Relaxed structures from a DFT study of these cases:
- an O vacancy with 2 N in place of 2 O beside it near the interface of amorphous Al2O3 on amorphous InGaZnO4
- an O vacancy near the interface of amorphous Al2O3 on amorphous InGaZnO4

They can include metastable forms and reference structures, such as a clean host or a free molecule. Learned potentials proposed many of the starting structures, and made any amorphous part.

A periodic cell (Al52Ga20In20N2O155Zn20, charge +3, net moment 1 μB), relaxed in r2SCAN:
269
Lattice="11 0 0 0 11 0 0 0 25.6374" pbc="T T T"
N 10.284 8.829 0.036
Ga 8.448 3.691 0.175
O 7.323 9.33 0.213
In 2.675 3.905 0.528
O 1.254 7.469 0.607
O 5.75 7.119 0.695
Zn 3.383 0.412 0.765
Zn 6.294 10.71 0.843
O 9.128 5.273 1.048
Ga 5.721 5.249 1.098
In 3.598 7.454 1.06
Zn 0.999 9.375 1.13
O 5.759 3.158 1.17
O 0.132 0.584 1.38
O 3.869 5.326 1.427
In 0.022 6.042 1.412
In 8.79 8.748 1.499
O 2.959 9.581 1.478
O 2.8 2.098 1.649
O 9.133 2.642 1.578
Zn 0.029 2.713 1.66
O 1.006 4.303 2.128
O 5.151 0.255 2.234
Ga 5.647 2.015 2.534
O 8.5 10.47 2.597
O 9.434 7.262 2.793
Ga 10.211 0.094 2.925
O 6.409 5.495 2.889
Zn 8.405 5.511 2.914
O 4.236 7.631 3.08
O 0.253 9.541 3.281
O 0.992 6.623 3.45
In 3.987 9.765 3.444
Ga 2.739 1.955 3.483
Zn 8.758 2.673 3.478
O 7.053 1.845 3.674
O 4.488 2.628 3.874
Zn 4.955 4.64 3.943
Ga 1.353 4.784 3.932
Ga 10.693 7.872 4.006
O 2.718 0.286 4.167
O 10.056 1.289 4.322
O 9.263 4.353 4.281
Zn 2.828 7.025 4.272
In 5.993 7.296 4.33
O 5.863 9.369 4.334
In 7.29 10.827 4.329
O 1.511 2.942 4.395
O 3.162 5.118 4.533
Zn 1.363 10.082 4.911
O 2.766 8.743 5.094
O 7.793 6.848 5.221
Ga 5.548 2.378 5.528
O 6.103 4.144 5.51
O 8.712 9.984 5.593
Zn 10.994 3.056 5.667
O 0.816 4.968 5.818
O 10.663 8.083 5.783
O 6.503 0.912 5.99
In 8.223 4.903 5.989
O 4.906 6.792 6.101
In 9.737 0.556 6.43
In 2.705 4.061 6.409
O 3.985 2.302 6.581
In 8.657 8.171 6.703
O 0.787 10.74 6.687
Zn 0.27 6.515 6.817
O 9.549 2.641 6.886
In 3.776 8.299 6.915
Zn 2.583 0.914 7.076
O 1.351 2.602 7.225
O 4.074 10.382 7.287
Zn 5.577 5.405 7.366
O 9.417 6.223 7.438
O 1.698 7.68 7.642
In 6.291 10.81 7.71
O 7.34 4.43 7.819
O 7.001 8.818 7.849
Ga 0.767 9.298 7.887
O 3.931 4.496 8.034
O 8.393 0.429 8.109
In 8.009 2.536 8.478
O 5.991 1.878 8.635
Ga 4.318 2.699 8.553
O 10.064 9.016 8.604
In 0.189 3.079 8.884
O 4.131 8.328 9.041
O 3.231 1.176 9.082
Zn 8.464 5.495 9.052
Ga 3.798 10.226 9.196
O 5.888 6.124 9.252
O 1.883 9.785 9.346
O 10.88 1.132 9.56
Zn 2.244 7.637 9.603
O 9.348 3.752 9.669
In 6.242 8.153 9.668
O 5.603 10.402 9.824
In 9.303 10.888 9.929
Zn 1.586 0.542 10.123
O 1.589 3.902 10.171
O 8.303 7.059 10.238
Ga 9.97 7.892 10.152
Ga 4.693 5.288 10.343
O 4.496 3.428 10.383
O 0.494 6.953 10.403
Zn 6.028 1.275 10.535
O 7.986 1.435 10.575
O 3.208 6.42 10.791
Ga 2.885 3.027 11.253
O 9.765 9.386 11.29
O 2.167 1.417 11.702
In 9.069 2.745 11.742
In 1.305 5.451 11.654
O 3.413 9.374 11.812
O 5.472 5.934 12.008
Zn 7.551 6.332 11.987
Ga 4.257 7.533 11.977
O 5.928 8.499 11.968
O 5.191 1.261 12.242
O 10.743 3.844 12.344
O 8.255 4.606 12.434
Zn 5.032 10.352 12.364
O 2.848 4.257 12.6
O 10.173 1.137 12.763
Ga 0.992 1.249 13.08
Ga 9.835 8.984 13.095
O 8.348 7.789 13.232
Ga 2.341 9.151 13.318
Zn 4.395 4.935 13.449
O 0.596 8.324 13.4
O 3.297 7.372 13.51
O 0.595 5.666 13.647
Ga 5.968 2.075 13.65
O 7.838 2.228 13.69
Ga 6.743 8.493 13.772
O 1.595 10.773 13.935
O 5.943 3.884 13.993
O 6.306 10.248 14.048
Al 7.8 4.113 14.091
Al 0.071 4.086 14.2
O 0.994 2.58 14.304
Al 0.712 7.054 14.648
O 9.551 10.001 14.588
In 9.365 1.136 14.794
O 9.441 3.819 14.918
O 7.527 5.645 15.049
O 3.205 9.283 15.094
O 5.801 7.667 15.242
Al 3.719 7.562 15.32
O 5.386 1.519 15.352
O 4.199 5.752 15.355
O 10.277 7.298 15.614
Al 6.247 10.995 15.647
O 2.042 6.836 15.74
Al 2.041 10.483 15.667
O 3.124 3.466 15.811
Al 5.897 5.77 15.849
O 0.712 4.34 16.049
Al 1.457 2.593 16.069
Al 2.523 5.116 16.082
Al 8.718 6.553 16.051
Al 9.903 9.038 16.055
O 7.884 0.404 16.211
O 2.287 1.071 16.293
Al 4.67 2.842 16.372
O 8.259 8.308 16.367
O 0.542 9.724 16.364
O 10.597 1.958 16.522
Al 9.835 3.635 16.745
O 5.822 4.172 16.782
O 5.616 9.826 16.8
Al 6.589 8.287 16.938
O 8.996 5.229 17.224
O 8.131 2.889 17.296
O 4.039 7.725 17.306
O 6.724 6.451 17.402
Al 7.347 4.42 17.659
O 2.798 10.236 17.671
Al 7.969 1.22 17.776
Al 4.259 9.384 17.824
O 4.358 2.003 17.876
O 2.571 5.273 17.855
Al 2.697 1.138 18.113
O 1.598 2.668 18.066
Al 1.052 9.65 18.071
Al 2.802 6.935 18.327
O 10.264 9.146 18.546
Al 10.95 1.857 18.635
O 10.36 3.585 18.594
O 1.448 8.012 18.551
O 6.555 0.615 18.658
Al 1.239 4.371 18.687
O 6.834 8.575 18.724
O 0.951 0.284 18.822
O 9.392 0.87 18.76
O 0.187 5.79 18.973
Al 7.306 6.872 19.158
Al 9.526 5.133 19.338
Al 10.794 7.501 19.283
Al 5.172 1.605 19.408
O 7.58 4.809 19.387
O 9.035 6.923 19.406
O 4.645 9.44 19.613
Al 9.561 10.352 19.638
Al 6.476 10.055 19.773
O 3.435 0.996 19.858
O 3.497 6.807 19.962
O 6.025 6.459 20.34
O 6.002 2.917 20.411
O 2.003 4.313 20.376
O 0.526 1.987 20.475
O 8.08 10.252 20.517
Al 1.056 0.261 20.694
Al 4.942 7.851 20.667
Al 6.222 4.724 20.81
O 2.208 9.845 20.794
O 5.656 0.436 20.892
Al 3.859 10.596 20.905
O 0.319 7.497 20.995
O 10.564 10.363 21.041
Al 3.05 5.543 21.109
O 9.76 4.944 21.183
O 6.277 8.853 21.449
Al 1.395 3.073 21.494
Al 6.582 1.777 21.715
Al 1.865 8.262 21.675
O 4.479 4.692 21.751
Al 0.173 5.918 21.947
O 3.75 8.231 21.975
Al 7.71 9.596 22.101
O 8.302 2.193 22.222
Al 8.866 3.919 22.337
O 7.284 4.776 22.309
O 1.992 6.318 22.325
O 1.074 0.471 22.519
O 2.749 2.482 22.536
O 0.554 4.106 22.623
O 3.919 10.966 22.73
Al 10.768 10.187 22.824
Al 4.209 3.393 22.939
O 9.184 9.135 22.953
O 7.122 0.035 23.12
O 5.64 2.355 23.098
Al 2.524 0.859 23.32
N 0.991 8.746 23.316
Al 4.36 7.864 23.543
O 10.694 6.566 23.618
O 5.694 6.778 23.652
Al 5.382 10.848 23.725
Al 8.412 1.199 23.769
Al 7.033 5.713 23.792
O 10.009 0.466 24.111
O 9.357 4.024 24.081
Al 9.608 7.879 24.136
Al 0.134 4.13 24.298
O 5.31 9.178 24.283
Al 1.429 7.025 24.356
O 8.022 7.109 24.396
O 3.157 7.351 24.642
O 4.15 3.511 24.69
O 2.016 0.491 24.949
O 7.581 2.086 25.026
Al 5.785 2.619 25.041
Al 6.506 7.98 25.004
O 1.266 5.217 25.112
O 5.162 0.812 25.207
O 6.787 4.61 25.178
Al 0.324 0.956 25.274
O 0.489 2.714 25.289

A periodic cell (Al52Ga20In20N2O155Zn20, charge +4), relaxed in r2SCAN:
269
Lattice="11 0 0 0 11 0 0 0 25.6374" pbc="T T T"
Ga 8.602 4.307 0.342
N 0.153 9.853 0.268
O 7.641 9.568 0.364
In 2.763 4.051 0.575
O 5.926 7.262 0.566
Zn 6.885 0.292 0.681
Zn 3.656 0.586 0.783
O 1.698 7.833 0.87
In 3.871 7.667 0.994
Ga 5.827 5.382 1.13
O 9.323 5.831 1.062
O 5.848 3.332 1.202
In 0.373 6.275 1.272
In 9.4 9.29 1.304
O 3.979 5.551 1.372
O 9.208 3.067 1.546
O 3.068 2.232 1.649
Zn 0.136 2.937 1.597
O 3.337 9.841 1.612
O 0.39 0.986 1.726
Zn 1.464 9.558 1.913
O 5.628 0.435 2.189
O 1.121 4.479 2.2
Ga 5.9 2.2 2.59
O 9.709 7.758 2.705
O 8.854 10.76 2.709
O 6.559 5.669 2.894
Zn 8.627 6.037 2.967
O 4.517 7.836 3.066
Ga 10.491 0.409 3.224
Ga 2.978 2.096 3.468
Zn 8.907 2.981 3.467
O 1.147 6.796 3.523
In 4.456 9.998 3.457
O 0.518 9.817 3.579
O 7.24 2.107 3.841
O 4.701 2.807 3.905
Zn 5.092 4.831 3.998
Ga 1.44 4.918 3.994
Ga 10.87 8.062 4.088
O 3.083 0.431 4.18
O 9.372 4.682 4.21
Zn 3.021 7.198 4.154
In 6.205 7.493 4.339
O 1.782 3.053 4.428
In 7.665 0.071 4.473
O 10.15 1.682 4.45
O 6.227 9.575 4.458
O 3.279 5.295 4.579
Zn 1.802 10.262 5.036
O 8.062 7.046 5.105
O 3.091 8.846 5.12
Ga 5.759 2.478 5.538
O 6.219 4.3 5.573
Zn 0.161 2.866 5.659
O 0.857 4.914 5.84
O 9.023 10.217 5.817
In 8.354 5.083 5.942
O 10.847 8.139 5.879
O 6.735 1.064 6.137
O 5.202 6.859 6.122
In 2.809 4.065 6.363
O 4.156 2.354 6.579
In 8.792 8.308 6.741
Zn 0.356 6.47 6.806
O 1.046 10.739 6.759
In 3.979 8.278 6.946
In 9.996 0.469 7.143
Zn 2.775 0.919 7.083
O 9.748 2.594 7.13
O 1.506 2.558 7.181
Zn 5.703 5.386 7.347
O 9.481 6.285 7.422
O 4.243 10.378 7.358
O 1.898 7.552 7.589
Ga 0.914 9.138 7.723
O 7.473 4.474 7.768
O 7.039 8.836 7.844
In 6.379 10.859 7.799
O 4.022 4.535 8.051
O 10.199 8.963 8.43
O 8.367 0.398 8.503
In 8.021 2.572 8.527
Ga 4.345 2.7 8.541
O 6.013 1.913 8.694
In 0.219 3.086 8.776
Zn 8.54 5.549 9.023
O 3.264 1.155 9.077
O 4.221 8.291 9.091
Ga 3.856 10.197 9.245
O 10.853 1.02 9.28
O 5.921 6.071 9.255
O 1.956 9.685 9.282
O 9.425 3.867 9.645
Zn 2.243 7.608 9.585
In 6.316 8.14 9.675
Zn 1.554 0.461 9.945
O 1.653 3.903 9.993
Ga 9.978 7.96 10.004
O 5.602 10.434 9.976
Ga 4.593 5.235 10.214
O 8.305 7.096 10.194
O 0.45 6.932 10.313
O 4.449 3.366 10.39
In 9.286 0.229 10.479
Zn 5.944 1.443 10.628
O 7.876 1.783 10.687
O 3.123 6.344 10.736
Ga 2.784 2.943 11.171
O 9.708 9.354 11.222
O 2.047 1.321 11.573
In 1.145 5.333 11.555
In 9.126 3.083 11.672
O 3.356 9.283 11.804
Zn 7.436 6.329 11.931
Ga 4.164 7.447 11.945
O 5.866 8.365 11.944
O 5.337 5.828 11.952
O 10.987 3.578 12.233
Zn 5.006 10.287 12.245
O 5.073 1.214 12.308
O 10.021 1 12.447
O 8.032 4.622 12.444
O 2.735 4.151 12.554
Ga 0.841 1.15 12.92
Ga 9.741 8.847 12.992
O 8.229 7.711 13.208
O 0.492 8.221 13.332
Ga 2.239 9.065 13.279
Zn 4.288 4.823 13.357
O 3.174 7.281 13.471
O 0.476 5.558 13.555
Ga 5.814 1.99 13.759
O 7.677 2.154 13.761
Ga 6.609 8.39 13.775
O 1.44 10.675 13.859
O 5.78 3.815 14.044
Al 0.034 3.918 14.038
O 6.168 10.14 14.046
Al 7.662 4.016 14.058
O 0.73 2.272 14.334
O 9.424 9.969 14.403
Al 0.566 6.928 14.56
In 9.271 1.095 14.668
O 9.371 3.739 14.767
O 7.361 5.491 15.069
O 2.967 9.135 15.136
O 5.616 7.513 15.197
O 3.987 5.578 15.312
Al 3.51 7.388 15.283
O 5.262 1.396 15.475
O 10.101 7.234 15.464
Al 1.779 10.356 15.622
O 1.837 6.673 15.713
Al 6.158 10.871 15.656
Al 5.688 5.561 15.791
Al 9.67 8.971 15.84
O 2.968 3.275 15.895
O 0.59 4.168 15.9
Al 8.582 6.458 15.95
O 7.838 0.259 16.134
Al 1.303 2.399 16.083
Al 2.315 4.936 16.064
O 8.07 8.214 16.221
O 2.149 0.881 16.343
O 0.253 9.626 16.347
O 10.43 1.85 16.53
Al 4.468 2.636 16.548
Al 9.777 3.605 16.597
O 5.612 4.013 16.845
O 5.453 9.682 16.772
Al 6.425 8.123 16.858
O 8.048 2.875 17.131
O 8.921 5.18 17.14
O 3.765 7.525 17.227
O 6.559 6.317 17.347
Al 7.955 1.209 17.612
Al 7.216 4.37 17.556
Al 3.99 9.205 17.637
O 2.506 10.014 17.73
O 2.202 5.137 17.846
O 4.138 1.795 18.121
O 1.461 2.496 18.073
Al 0.722 9.505 18.063
Al 2.45 0.899 18.232
Al 2.47 6.804 18.253
O 10.333 3.613 18.436
O 6.519 0.629 18.453
Al 10.78 1.786 18.589
O 1.097 7.841 18.581
O 6.782 8.468 18.623
O 10.03 9.096 18.75
O 0.662 0.135 18.786
O 9.204 0.906 18.793
Al 1.118 4.148 18.875
Al 7.176 6.769 19.102
O 7.393 4.695 19.3
Al 9.353 4.923 19.287
O 8.908 6.696 19.262
Al 5.29 1.514 19.444
Al 10.501 7.454 19.441
O 4.493 9.144 19.361
Al 6.307 10.05 19.389
O 0.168 5.672 19.64
Al 9.383 10.414 19.718
O 3.26 6.616 19.848
O 2.771 0.573 20.088
O 5.858 6.383 20.223
Al 4.624 7.614 20.308
O 0.363 1.972 20.358
O 7.788 10.176 20.41
O 5.285 0.104 20.522
O 6.059 2.73 20.545
O 1.99 4 20.458
Al 1.033 0.229 20.645
Al 6.134 4.659 20.807
O 9.561 4.41 20.949
Al 3.706 10.237 20.996
Al 2.864 5.398 21.058
O 10.379 10.597 21.131
O 1.904 9.498 21.161
O 10.52 7.638 21.266
Al 1.315 2.743 21.621
O 4.379 4.636 21.649
Al 10.959 5.515 21.573
O 7.508 7.976 21.761
O 4.315 8.535 21.758
Al 1.115 8.091 21.925
Al 6.764 1.879 21.995
O 1.643 6.364 21.968
Al 7.664 9.71 22.114
O 7.144 4.874 22.328
O 1.055 0.803 22.441
O 8.367 2.437 22.493
Al 8.838 4.249 22.509
O 0.463 3.949 22.612
O 6.845 0.208 22.703
O 2.794 2.524 22.714
Al 9.002 7.556 22.683
O 3.878 10.926 22.757
O 9.708 5.908 22.896
Al 10.548 10.55 22.918
Al 4.216 3.499 23.015
O 9.128 9.391 23.087
O 5.693 2.551 23.207
Al 2.536 0.87 23.354
Al 4.531 8.077 23.435
N 0.804 9.199 23.428
O 5.12 6.485 23.606
Al 6.699 5.864 23.744
Al 5.38 10.917 23.683
O 5.811 9.217 24.023
Al 8.823 1.946 24.138
O 7.833 7.2 24.144
O 10.094 0.753 24.245
Al 0.298 3.94 24.344
O 9.458 3.689 24.366
O 3.322 8.447 24.634
O 4.22 3.66 24.768
O 2.132 0.182 24.955
Al 1.755 9.161 25.012
O 5.127 0.871 25.15
Al 5.793 2.68 25.096
Al 6.86 8.29 25.139
O 7.48 1.864 25.237
O 6.934 4.777 25.199
O 1.149 5.166 25.241
O 0.813 2.547 25.311
Al 0.45 0.753 25.539

A periodic cell (Al52Ga20In20N2O155Zn20, charge +4), relaxed in r2SCAN:
269
Lattice="11 0 0 0 11 0 0 0 25.6374" pbc="T T T"
Ga 8.415 3.734 0.125
O 7.481 9.331 0.136
In 2.697 3.855 0.578
O 0.896 7.537 0.584
Zn 3.436 0.417 0.741
O 5.89 7.137 0.685
Zn 6.35 10.684 0.76
O 9.051 5.342 0.988
In 3.844 7.523 1.04
Ga 5.746 5.228 1.101
O 5.73 3.168 1.165
O 3.874 5.417 1.267
In 9.04 8.999 1.43
O 9.075 2.706 1.523
In 10.952 5.961 1.529
O 3.155 9.523 1.482
O 0.248 0.752 1.562
Zn 10.983 2.719 1.647
Zn 1.285 9.206 1.562
O 2.937 2.088 1.654
O 5.246 0.25 2.169
O 1.016 4.264 2.167
Ga 5.747 2.001 2.538
O 9.521 7.387 2.651
O 8.695 10.506 2.761
O 6.394 5.505 2.881
Zn 8.359 5.607 2.861
Ga 10.389 0.189 3.081
O 4.389 7.672 3.101
O 0.385 9.537 3.309
O 1.046 6.614 3.439
Ga 2.864 1.931 3.482
Zn 8.784 2.75 3.452
In 4.213 9.804 3.513
O 7.111 1.846 3.743
O 4.597 2.61 3.888
Zn 5.035 4.644 4.041
Ga 1.37 4.752 3.989
Ga 10.73 7.845 3.999
O 2.794 0.229 4.091
O 9.266 4.473 4.178
O 10.122 1.482 4.311
Zn 2.941 7.029 4.27
O 1.676 2.917 4.421
In 6.13 7.367 4.357
O 6.102 9.455 4.362
O 3.211 5.133 4.508
In 7.586 10.902 4.556
Zn 1.516 10.015 4.983
O 7.98 6.949 5.139
O 2.966 8.733 5.122
Ga 5.716 2.359 5.535
O 6.23 4.143 5.52
Zn 0.098 2.621 5.63
O 0.839 4.871 5.832
O 10.811 8.069 5.755
In 8.325 4.99 5.949
O 8.979 10.136 5.893
O 5.077 6.771 6.101
O 6.712 0.966 6.153
In 2.758 3.97 6.352
O 4.119 2.254 6.554
O 1.01 10.66 6.749
Zn 0.392 6.472 6.782
In 8.793 8.21 6.757
In 3.978 8.274 6.961
Zn 2.759 0.838 7.086
O 9.727 2.466 7.113
O 1.474 2.457 7.152
In 9.962 0.33 7.284
Zn 5.667 5.366 7.404
O 9.516 6.248 7.391
O 4.228 10.365 7.353
O 1.889 7.577 7.614
O 7.476 4.475 7.792
O 7.037 8.8 7.834
Ga 0.968 9.169 7.871
In 6.41 10.838 7.869
O 3.984 4.476 7.959
Ga 4.372 2.706 8.512
O 10.221 8.971 8.461
O 8.363 0.382 8.641
In 8.055 2.595 8.562
O 6.046 1.927 8.672
In 0.247 3.052 8.737
Zn 8.572 5.588 9.022
O 3.301 1.18 9.107
O 4.261 8.322 9.086
O 10.891 1.002 9.333
O 5.969 6.08 9.31
Ga 3.901 10.219 9.269
O 2.002 9.742 9.357
O 9.513 3.897 9.624
Zn 2.349 7.647 9.612
In 6.345 8.137 9.692
Zn 1.608 0.522 10.034
O 1.636 3.855 10.03
O 5.65 10.463 9.975
Ga 10.036 8.043 10.106
O 8.382 7.147 10.224
O 4.543 3.417 10.364
Ga 4.764 5.276 10.417
O 0.552 7.066 10.388
In 9.332 0.33 10.617
Zn 6.017 1.519 10.612
O 7.949 1.911 10.75
O 3.244 6.41 10.785
Ga 2.895 2.985 11.155
O 9.829 9.448 11.357
In 1.365 5.44 11.484
O 2.107 1.412 11.642
In 9.241 3.273 11.687
O 3.442 9.358 11.813
Zn 7.525 6.413 11.982
Ga 4.262 7.524 12.029
O 5.966 8.458 11.988
O 5.418 5.939 12.083
O 5.191 1.284 12.3
Zn 5.115 10.358 12.254
O 10.808 4.417 12.389
O 10.139 1.313 12.464
O 2.829 4.224 12.487
O 7.969 4.658 12.461
Ga 0.943 1.313 13.03
Ga 9.869 8.869 13.134
O 8.347 7.76 13.273
Ga 2.315 9.145 13.279
O 0.601 8.155 13.438
Zn 4.307 4.882 13.458
O 3.24 7.405 13.547
Ga 5.957 2.083 13.723
Ga 6.743 8.494 13.807
O 1.413 10.744 13.84
O 7.823 2.292 13.883
O 6.324 10.253 14.04
O 5.829 3.874 14.11
Al 0.06 4.188 14.106
Al 7.722 4.15 14.129
O 0.808 2.599 14.312
O 1.238 5.452 14.39
O 9.528 9.995 14.547
In 9.294 1.108 14.784
O 9.463 4.107 14.901
Al 0.795 7.072 14.851
O 7.402 5.632 15.112
O 3.149 9.356 15.057
O 5.714 7.667 15.218
O 4.069 5.768 15.328
Al 3.734 7.633 15.326
O 5.315 1.491 15.39
O 10.238 7.286 15.624
Al 1.904 10.486 15.578
Al 6.209 10.986 15.647
O 2.966 3.43 15.777
Al 2.374 5.115 15.936
Al 5.758 5.704 15.86
Al 8.682 6.496 16.015
Al 1.287 2.551 16.108
O 2.057 7.077 16.086
Al 9.786 9.031 16.068
O 7.854 0.339 16.227
O 2.135 1.035 16.267
O 8.157 8.248 16.315
O 0.46 9.689 16.326
O 10.427 1.943 16.404
Al 4.529 2.832 16.352
O 0.582 4.246 16.52
Al 9.771 3.652 16.741
O 5.674 4.149 16.837
O 5.57 9.827 16.789
Al 6.472 8.231 16.918
O 8.037 2.923 17.213
O 8.919 5.248 17.28
O 4.099 7.765 17.294
O 6.602 6.406 17.422
Al 7.244 4.437 17.642
Al 7.909 1.263 17.726
O 2.7 10.225 17.683
O 4.201 1.97 17.848
O 2.569 5.249 17.778
Al 4.192 9.428 17.786
Al 2.633 6.976 17.993
Al 0.954 9.651 18.03
Al 2.579 1.094 18.102
O 1.458 2.543 18.126
Al 1.116 4.366 18.425
O 10.131 9.125 18.46
O 6.459 0.666 18.581
O 1.362 8.049 18.622
O 10.22 3.536 18.679
O 6.77 8.554 18.698
O 9.304 0.909 18.751
Al 10.868 1.861 18.822
O 0.81 0.218 18.865
O 0.11 5.799 18.931
Al 7.22 6.848 19.133
Al 9.458 5.118 19.323
Al 10.665 7.496 19.264
Al 5.052 1.606 19.354
O 7.505 4.791 19.393
O 8.938 6.913 19.457
O 4.602 9.463 19.562
Al 6.4 10.102 19.62
Al 9.478 10.362 19.56
O 3.328 0.967 19.865
O 3.286 6.929 19.856
O 1.939 4.224 20.217
O 5.903 2.903 20.336
O 5.874 6.417 20.264
O 7.97 10.302 20.403
O 0.453 1.873 20.612
Al 4.918 7.873 20.588
Al 1.013 0.128 20.708
Al 6.147 4.69 20.742
O 2.184 9.743 20.714
O 5.58 0.425 20.835
Al 3.043 5.43 20.849
Al 3.814 10.568 20.884
O 0.272 7.542 20.968
Al 2.075 7.95 20.988
O 10.434 10.376 21.004
O 9.757 4.98 21.202
Al 1.384 3.066 21.422
O 6.206 8.813 21.419
Al 6.482 1.787 21.634
O 4.404 4.613 21.654
Al 0.264 5.898 21.864
O 3.74 8.222 21.9
O 2.048 6.286 22.037
Al 7.56 9.674 21.969
O 8.186 2.265 22.127
Al 8.796 3.966 22.287
O 7.201 4.8 22.255
O 2.655 2.382 22.522
O 1.07 0.133 22.563
O 0.631 4.132 22.604
O 9.023 9.12 22.721
O 3.869 10.917 22.716
Al 10.461 10.383 22.783
Al 4.108 3.342 22.89
O 5.558 2.335 23.047
O 7.051 0.08 23.05
Al 2.45 0.765 23.336
O 10.894 6.71 23.525
Al 4.259 7.899 23.508
Al 8.288 1.328 23.677
Al 6.888 5.696 23.731
O 5.567 6.781 23.701
Al 9.509 7.765 23.72
Al 5.336 10.862 23.69
O 9.887 0.686 23.947
O 9.363 4.02 24.02
O 7.997 7.061 24.228
Al 0.143 3.947 24.255
O 5.296 9.181 24.293
N 10.515 9.195 24.504
O 4.088 3.498 24.649
Al 1.366 6.791 24.635
O 2.973 7.497 24.624
Al 6.549 7.998 24.946
O 2.017 0.428 24.988
O 7.503 2.142 24.986
Al 5.722 2.634 25.019
O 6.734 4.621 25.134
O 5.157 0.806 25.181
O 1.194 5.095 25.164
O 0.472 2.578 25.273
Al 0.28 0.779 25.38
N 10.549 9.825 25.564
